Relaxed structures from a DFT study of Si2H6 adsorbed on bare α-Al2O3(0001)

They can include metastable forms and reference structures, such as a clean host or a free molecule. Learned potentials proposed many of the starting structures, and made any amorphous part.

A slab (Al56H6O84Si2), relaxed in r2SCAN+rVV10 with the first 35 atoms held:
148
Lattice="12.5758 0 0 -6.2879 10.891 0 0 0 28" pbc="T T F"
Al 0.001 0 5
Al 8.085 1.556 5
Al 3.594 3.112 5
Al -0.897 4.668 5
Al 7.187 6.224 5
Al 2.696 7.78 5
Al -1.796 9.335 5
O 11.002 0.59 5.137
O 1.299 1.069 5.137
O 3.871 1.453 5.137
O 6.511 2.146 5.137
O 9.383 2.625 5.137
O -0.621 3.009 5.137
O 2.019 3.702 5.137
O 4.892 4.181 5.137
O 7.464 4.565 5.137
O -2.472 5.258 5.137
O 0.401 5.737 5.137
O 2.972 6.121 5.137
O 5.612 6.814 5.137
O -4.091 7.293 5.137
O -1.519 7.677 5.137
O 1.121 8.369 5.137
O 3.994 8.848 5.137
O 6.565 9.233 5.137
O -3.37 9.925 5.137
O -0.498 10.404 5.137
O 2.074 10.789 5.137
Al 5.391 1.038 6.002
Al 0.899 2.594 6.002
Al 8.984 4.149 6.002
Al 4.492 5.705 6.002
Al 0.001 7.261 6.002
Al -4.49 8.817 6.002
Al 3.594 10.373 6.002
Al 2.696 0.52 6.284
Al 10.781 2.076 6.283
Al 6.289 3.631 6.285
Al 1.797 5.186 6.284
Al -2.695 6.741 6.284
Al 5.391 8.298 6.284
Al 0.899 9.854 6.283
O 4.277 0.062 7.284
O 6.793 0.561 7.284
O 9.593 0.931 7.28
O -0.215 1.617 7.281
O 2.301 2.116 7.281
O 5.101 2.49 7.284
O 7.868 3.174 7.281
O 10.382 3.673 7.276
O 0.612 4.047 7.279
O 3.38 4.732 7.28
O 5.891 5.23 7.279
O 8.695 5.603 7.281
O -1.111 6.288 7.279
O 1.403 6.786 7.282
O 4.204 7.16 7.283
O 6.973 7.84 7.284
O -3.087 8.34 7.285
O -0.287 8.714 7.283
O 2.48 9.396 7.284
O 4.997 9.895 7.282
O -4.777 10.265 7.279
Al 0.006 0.001 8.172
Al 8.088 1.559 8.175
Al 3.591 3.116 8.177
Al -0.902 4.666 8.167
Al 7.186 6.22 8.178
Al 2.696 7.778 8.179
Al -1.795 9.336 8.179
Al 5.389 1.041 8.582
Al 0.899 2.595 8.596
Al 8.982 4.152 8.597
Al 4.494 5.706 8.582
Al 0.001 7.26 8.578
Al -4.489 8.813 8.582
Al 3.595 10.372 8.576
O 8.381 0.101 9.487
O 11.17 0.474 9.479
O 1.113 0.965 9.466
O 3.881 1.66 9.484
O 6.684 2.033 9.48
O 9.2 2.524 9.469
O -0.621 3.224 9.46
O 2.201 3.593 9.469
O 4.708 4.092 9.483
O 7.466 4.778 9.469
O -2.291 5.149 9.468
O 0.22 5.647 9.479
O 2.987 6.328 9.482
O 5.783 6.7 9.483
O 8.303 7.198 9.485
O -1.503 7.882 9.484
O 1.29 8.254 9.483
O 3.809 8.76 9.484
O 6.581 9.436 9.482
O -3.201 9.809 9.485
O -0.684 10.316 9.482
Al 2.687 0.528 10.479
Al 10.783 2.086 10.457
Al 6.294 3.635 10.476
Al 1.796 5.176 10.476
Al -2.695 6.729 10.478
Al 5.396 8.296 10.479
Al 0.898 9.858 10.479
Al -0.896 4.663 10.739
Al 0.004 0.011 10.75
Al 8.091 1.568 10.757
Al 3.585 3.112 10.759
Al 7.197 6.212 10.761
Al 2.697 7.777 10.761
Al -1.801 9.336 10.761
O 6.97 0.455 11.622
O 9.612 1.153 11.631
O -0.396 1.544 11.597
O 2.459 2.011 11.624
O 5.112 2.699 11.622
O 7.692 3.089 11.616
O -2.016 3.567 11.625
O 0.618 4.242 11.614
O 3.191 4.635 11.629
O 6.071 5.114 11.63
O 8.713 5.787 11.627
O -1.293 6.187 11.619
O 1.578 6.666 11.624
O 4.218 7.366 11.625
O 6.791 7.742 11.625
O -2.916 8.221 11.626
O -0.278 8.926 11.624
O 2.293 9.303 11.622
O 5.174 9.79 11.622
O -4.772 10.482 11.631
O -2.201 10.863 11.625
Al 5.391 1.039 11.735
Al 4.494 5.704 11.735
Al 0.004 7.265 11.706
Al -4.491 8.819 11.729
Al 3.593 10.376 11.695
Al 0.897 2.598 11.922
Al 8.983 4.14 11.929
H 9.123 3.743 13.838
H 0.613 2.578 13.854
H -1.565 5.262 13.997
H 11.421 0.902 14.193
Si -0.653 2.223 14.607
Si -2.149 4.028 14.555
H 9.953 4.267 15.944
H -0.137 2.156 16

A slab (Al56H6O84Si2), relaxed in r2SCAN+rVV10 with the first 35 atoms held:
148
Lattice="12.5758 0 0 -6.2879 10.891 0 0 0 28" pbc="T T F"
Al 0.001 0 5
Al 8.085 1.556 5
Al 3.594 3.112 5
Al -0.897 4.668 5
Al 7.187 6.224 5
Al 2.696 7.78 5
Al -1.796 9.335 5
O 11.002 0.59 5.137
O 1.299 1.069 5.137
O 3.871 1.453 5.137
O 6.511 2.146 5.137
O 9.383 2.625 5.137
O -0.621 3.009 5.137
O 2.019 3.702 5.137
O 4.892 4.181 5.137
O 7.464 4.565 5.137
O -2.472 5.258 5.137
O 0.401 5.737 5.137
O 2.972 6.121 5.137
O 5.612 6.814 5.137
O -4.091 7.293 5.137
O -1.519 7.677 5.137
O 1.121 8.369 5.137
O 3.994 8.848 5.137
O 6.565 9.233 5.137
O -3.37 9.925 5.137
O -0.498 10.404 5.137
O 2.074 10.789 5.137
Al 5.391 1.038 6.002
Al 0.899 2.594 6.002
Al 8.984 4.149 6.002
Al 4.492 5.705 6.002
Al 0.001 7.261 6.002
Al -4.49 8.817 6.002
Al 3.594 10.373 6.002
Al 2.696 0.52 6.283
Al 10.781 2.075 6.284
Al 6.289 3.63 6.283
Al 1.796 5.186 6.283
Al -2.694 6.742 6.283
Al 5.391 8.299 6.284
Al 0.899 9.855 6.284
O 4.277 0.06 7.281
O 6.793 0.56 7.281
O 9.593 0.934 7.285
O -0.217 1.618 7.281
O 2.297 2.117 7.276
O 5.103 2.491 7.279
O 7.871 3.176 7.28
O 10.383 3.674 7.279
O 0.611 4.046 7.281
O 3.38 4.731 7.279
O 5.894 5.229 7.282
O 8.695 5.603 7.283
O -1.112 6.284 7.282
O 1.405 6.784 7.284
O 4.204 7.158 7.283
O 6.972 7.84 7.283
O -3.088 8.339 7.282
O -0.285 8.71 7.279
O 2.481 9.398 7.283
O 4.997 9.897 7.284
O -4.778 10.265 7.279
Al 0.005 0.003 8.176
Al 8.082 1.56 8.178
Al 3.59 3.11 8.166
Al -0.898 4.664 8.175
Al 7.186 6.223 8.178
Al 2.696 7.782 8.179
Al -1.79 9.335 8.175
Al 5.39 1.037 8.596
Al 0.897 2.594 8.597
Al 8.985 4.149 8.581
Al 4.492 5.704 8.576
Al 0.002 7.258 8.581
Al -4.49 8.816 8.576
Al 3.594 10.377 8.583
O 8.374 0.104 9.485
O 11.176 0.479 9.485
O 1.115 0.967 9.468
O 3.868 1.664 9.46
O 6.692 2.037 9.467
O 9.2 2.538 9.486
O -0.619 3.221 9.468
O 2.199 3.592 9.469
O 4.708 4.092 9.477
O 7.477 4.771 9.481
O -2.302 5.144 9.481
O 0.218 5.643 9.48
O 2.99 6.324 9.486
O 5.781 6.696 9.482
O 8.3 7.204 9.485
O -1.503 7.88 9.48
O 1.293 8.254 9.483
O 3.808 8.759 9.481
O 6.582 9.435 9.484
O -3.2 9.808 9.48
O -0.683 10.301 9.469
Al 2.7 0.524 10.462
Al 10.789 2.08 10.48
Al 6.284 3.619 10.47
Al 1.795 5.174 10.476
Al -2.689 6.741 10.478
Al 5.39 8.302 10.479
Al 0.891 9.862 10.479
Al 3.588 3.102 10.736
Al 0.009 0.015 10.758
Al 8.077 1.555 10.76
Al -0.892 4.659 10.756
Al 7.185 6.217 10.762
Al 2.691 7.782 10.761
Al -1.79 9.345 10.756
O 6.951 0.454 11.625
O 9.605 1.145 11.624
O -0.381 1.538 11.627
O 2.472 2.001 11.626
O 5.106 2.68 11.598
O 7.678 3.078 11.631
O -2.014 3.559 11.63
O 0.625 4.242 11.616
O 3.193 4.62 11.629
O 6.063 5.106 11.622
O 8.707 5.807 11.624
O -1.295 6.185 11.622
O 1.577 6.666 11.624
O 4.213 7.368 11.623
O 6.783 7.743 11.623
O -2.908 8.228 11.62
O -0.276 8.922 11.629
O 2.293 9.308 11.624
O 5.176 9.791 11.623
O -4.76 10.476 11.618
O -2.191 10.87 11.614
Al 8.983 4.146 11.731
Al 4.487 5.705 11.7
Al 0.001 7.26 11.734
Al -4.489 8.811 11.692
Al 3.596 10.375 11.736
Al 5.387 1.037 11.922
Al 0.906 2.602 11.932
H 1.249 2.774 13.845
H 5.167 1.204 13.863
H 1.765 0.399 14.012
H 4.762 3.592 14.226
Si 2.079 1.729 14.564
Si 4.369 2.233 14.635
H 1.557 1.853 15.95
H 4.818 1.966 16.026

A slab (Al56H6O84Si2), relaxed in r2SCAN+rVV10 with the first 35 atoms held:
148
Lattice="12.5758 0 0 -6.2879 10.891 0 0 0 28" pbc="T T F"
Al 0.001 0 5
Al 8.085 1.556 5
Al 3.594 3.112 5
Al -0.897 4.668 5
Al 7.187 6.224 5
Al 2.696 7.78 5
Al -1.796 9.335 5
O 11.002 0.59 5.137
O 1.299 1.069 5.137
O 3.871 1.453 5.137
O 6.511 2.146 5.137
O 9.383 2.625 5.137
O -0.621 3.009 5.137
O 2.019 3.702 5.137
O 4.892 4.181 5.137
O 7.464 4.565 5.137
O -2.472 5.258 5.137
O 0.401 5.737 5.137
O 2.972 6.121 5.137
O 5.612 6.814 5.137
O -4.091 7.293 5.137
O -1.519 7.677 5.137
O 1.121 8.369 5.137
O 3.994 8.848 5.137
O 6.565 9.233 5.137
O -3.37 9.925 5.137
O -0.498 10.404 5.137
O 2.074 10.789 5.137
Al 5.391 1.038 6.002
Al 0.899 2.594 6.002
Al 8.984 4.149 6.002
Al 4.492 5.705 6.002
Al 0.001 7.261 6.002
Al -4.49 8.817 6.002
Al 3.594 10.373 6.002
Al 2.696 0.52 6.283
Al 10.781 2.075 6.284
Al 6.289 3.63 6.284
Al 1.797 5.186 6.284
Al -2.693 6.742 6.284
Al 5.39 8.299 6.284
Al 0.899 9.855 6.284
O 4.276 0.061 7.281
O 6.793 0.56 7.281
O 9.593 0.934 7.284
O -0.217 1.619 7.281
O 2.297 2.117 7.276
O 5.103 2.491 7.279
O 7.871 3.176 7.28
O 10.383 3.674 7.279
O 0.611 4.047 7.281
O 3.381 4.732 7.279
O 5.895 5.23 7.282
O 8.696 5.604 7.283
O -1.112 6.284 7.284
O 1.404 6.784 7.285
O 4.205 7.158 7.283
O 6.972 7.84 7.284
O -3.088 8.339 7.282
O -0.285 8.709 7.279
O 2.48 9.397 7.283
O 4.997 9.896 7.284
O -4.779 10.266 7.28
Al 0.003 0.004 8.175
Al 8.082 1.56 8.177
Al 3.59 3.11 8.168
Al -0.899 4.664 8.178
Al 7.187 6.222 8.179
Al 2.696 7.78 8.179
Al -1.79 9.336 8.172
Al 5.39 1.038 8.596
Al 0.898 2.596 8.597
Al 8.985 4.15 8.582
Al 4.492 5.704 8.578
Al 0.002 7.257 8.582
Al -4.49 8.816 8.575
Al 3.593 10.376 8.582
O 8.372 0.104 9.483
O 11.175 0.476 9.479
O 1.116 0.968 9.469
O 3.87 1.668 9.46
O 6.692 2.037 9.469
O 9.2 2.536 9.483
O -0.618 3.222 9.469
O 2.2 3.593 9.468
O 4.712 4.091 9.479
O 7.478 4.772 9.481
O -2.301 5.144 9.483
O 0.218 5.642 9.485
O 2.988 6.326 9.484
O 5.782 6.697 9.483
O 8.301 7.204 9.484
O -1.503 7.88 9.482
O 1.29 8.253 9.485
O 3.808 8.759 9.481
O 6.585 9.436 9.487
O -3.203 9.809 9.479
O -0.683 10.3 9.466
Al 2.698 0.53 10.456
Al 10.786 2.079 10.475
Al 6.287 3.62 10.476
Al 1.796 5.173 10.478
Al -2.688 6.741 10.479
Al 5.389 8.302 10.478
Al 0.89 9.863 10.479
Al 3.595 3.107 10.74
Al -1.792 9.346 10.75
Al 0.007 0.012 10.756
Al 8.077 1.556 10.759
Al -0.888 4.657 10.761
Al 7.188 6.22 10.761
Al 2.691 7.78 10.761
O 6.95 0.455 11.624
O 9.603 1.143 11.621
O -0.393 1.532 11.615
O 2.475 2.011 11.625
O 5.109 2.686 11.613
O 7.683 3.079 11.628
O -2.014 3.558 11.63
O 0.629 4.231 11.627
O 3.198 4.631 11.619
O 6.069 5.11 11.623
O 8.709 5.81 11.625
O -1.294 6.186 11.624
O 1.575 6.665 11.626
O 4.213 7.37 11.624
O 6.785 7.746 11.622
O -2.91 8.235 11.622
O -0.281 8.926 11.631
O 2.291 9.307 11.624
O 5.174 9.79 11.622
O -4.76 10.488 11.631
O -2.193 10.879 11.596
Al 8.985 4.148 11.735
Al 4.495 5.709 11.706
Al 0 7.263 11.729
Al -4.492 8.82 11.695
Al 3.594 10.374 11.735
Al 5.388 1.042 11.922
Al 0.898 2.584 11.928
H 1.036 2.187 13.837
H 5.102 1.013 13.854
H 2.931 3.701 14
H -2.96 10.229 14.175
Si 3.831 0.655 14.596
Si 2.343 2.465 14.551
H 1.872 2.698 15.942
H 4.338 0.581 15.993

A slab (Al56H6O84Si2), relaxed in r2SCAN+rVV10 with the first 35 atoms held:
148
Lattice="12.5758 0 0 -6.2879 10.891 0 0 0 28" pbc="T T F"
Al 0.001 0 5
Al 8.085 1.556 5
Al 3.594 3.112 5
Al -0.897 4.668 5
Al 7.187 6.224 5
Al 2.696 7.78 5
Al -1.796 9.335 5
O 11.002 0.59 5.137
O 1.299 1.069 5.137
O 3.871 1.453 5.137
O 6.511 2.146 5.137
O 9.383 2.625 5.137
O -0.621 3.009 5.137
O 2.019 3.702 5.137
O 4.892 4.181 5.137
O 7.464 4.565 5.137
O -2.472 5.258 5.137
O 0.401 5.737 5.137
O 2.972 6.121 5.137
O 5.612 6.814 5.137
O -4.091 7.293 5.137
O -1.519 7.677 5.137
O 1.121 8.369 5.137
O 3.994 8.848 5.137
O 6.565 9.233 5.137
O -3.37 9.925 5.137
O -0.498 10.404 5.137
O 2.074 10.789 5.137
Al 5.391 1.038 6.002
Al 0.899 2.594 6.002
Al 8.984 4.149 6.002
Al 4.492 5.705 6.002
Al 0.001 7.261 6.002
Al -4.49 8.817 6.002
Al 3.594 10.373 6.002
Al 2.695 0.519 6.286
Al 10.78 2.073 6.285
Al 6.289 3.631 6.282
Al 1.797 5.186 6.28
Al -2.694 6.744 6.286
Al 5.393 8.299 6.28
Al 0.896 9.854 6.283
O 4.276 0.059 7.286
O 6.789 0.559 7.286
O 9.589 0.937 7.285
O -0.221 1.624 7.288
O 2.299 2.118 7.282
O 5.104 2.487 7.277
O 7.868 3.173 7.287
O 10.383 3.666 7.287
O 0.607 4.043 7.282
O 3.382 4.73 7.271
O 5.9 5.228 7.281
O 8.696 5.598 7.286
O -1.11 6.282 7.29
O 1.398 6.782 7.281
O 4.212 7.164 7.266
O 6.975 7.842 7.277
O -3.09 8.338 7.279
O -0.289 8.713 7.281
O 2.481 9.405 7.273
O 4.996 9.901 7.28
O -4.779 10.265 7.275
Al 2.701 7.791 8.149
Al 0.005 0 8.173
Al 8.079 1.555 8.184
Al 3.599 3.114 8.161
Al -0.9 4.659 8.165
Al 7.192 6.231 8.181
Al -1.801 9.329 8.182
Al 5.383 1.032 8.584
Al 0.893 2.581 8.615
Al 8.973 4.145 8.587
Al 4.521 5.707 8.579
Al -0.002 7.266 8.6
Al -4.493 8.816 8.582
Al 3.593 10.383 8.583
O 3.003 6.355 9.409
O 8.369 0.104 9.488
O 11.168 0.484 9.482
O 1.107 0.948 9.45
O 3.868 1.661 9.47
O 6.668 2.03 9.488
O 9.194 2.537 9.495
O -0.593 3.236 9.527
O 2.177 3.615 9.462
O 4.69 4.081 9.464
O 7.464 4.767 9.492
O -2.302 5.14 9.473
O 0.229 5.6 9.489
O 5.8 6.707 9.462
O 8.3 7.199 9.481
O -1.518 7.884 9.468
O 1.305 8.266 9.455
O 3.81 8.766 9.47
O 6.575 9.433 9.481
O -3.206 9.806 9.486
O -0.687 10.305 9.491
Al 1.871 5.245 10.306
Al 2.674 0.526 10.468
Al 10.792 2.073 10.505
Al 6.251 3.638 10.484
Al -2.698 6.745 10.472
Al 5.386 8.291 10.47
Al 0.888 9.837 10.485
Al -0.005 0.011 10.748
Al 3.549 3.108 10.739
Al -0.923 4.66 10.741
Al 2.696 7.792 10.723
Al 8.072 1.554 10.766
Al 7.159 6.219 10.767
Al -1.792 9.32 10.77
O 1.565 6.636 11.515
O 6.948 0.439 11.627
O 9.593 1.141 11.636
O -0.394 1.529 11.612
O 2.418 2.018 11.571
O 5.07 2.703 11.626
O 7.652 3.077 11.633
O -2.033 3.568 11.637
O 3.146 4.655 11.573
O 6.012 5.126 11.63
O 8.692 5.805 11.621
O -1.286 6.189 11.586
O 4.2 7.347 11.588
O 6.777 7.747 11.628
O -2.922 8.22 11.63
O -0.272 8.875 11.634
O 2.29 9.29 11.629
O 5.162 9.781 11.614
O -4.781 10.483 11.634
O -2.208 10.856 11.62
Al 5.373 1.043 11.738
Al 8.957 4.143 11.741
Al -4.499 8.819 11.734
Al 3.587 10.371 11.746
O 0.53 4.231 11.965
Al 4.448 5.71 11.959
Al 0.015 7.229 11.961
Al 0.909 2.411 12.275
Si 0.692 4.831 13.53
H 0.324 6.362 13.559
H 3.835 5.864 13.789
H 0.998 2.724 13.865
H 3.596 3.508 14.154
Si 2.893 4.79 14.346
H -0.385 4.447 14.463
H 2.91 5.151 15.792
